Relaxed crystal structures

Hg2Cd2ZnSe5 (I-4m2), relaxed in r2SCAN+rVV10:
{"group": "I-4m2", "cell": {"a": 4.239, "c": 30.427}, "sites": [["Hg", "4e", 0, 0, 0.1977], ["Cd", "4e", 0, 0, 0.406], ["Zn", "2a", 0, 0, 0], ["Se", "2c", 0, 0.5, 0.25], ["Se", "4f", 0, 0.5, 0.0424], ["Se", "4f", 0, 0.5, 0.6452]]}

Hg2Cd2ZnSe5 (C2), relaxed in r2SCAN+rVV10:
{"group": "C2", "cell": {"a": 13.444, "b": 6.032, "c": 9.504, "beta": 134.95}, "sites": [["Zn", "2a", 0, 0, 0], ["Hg", "4c", 0.2065, 0.0001, 0.8066], ["Cd", "4c", 0.399, 0.0013, 0.6037], ["Se", "4c", 0.0909, 0.2326, 0.9003], ["Se", "4c", 0.1895, 0.7704, 0.2843], ["Se", "2b", 0, 0.7481, 0.5]]}
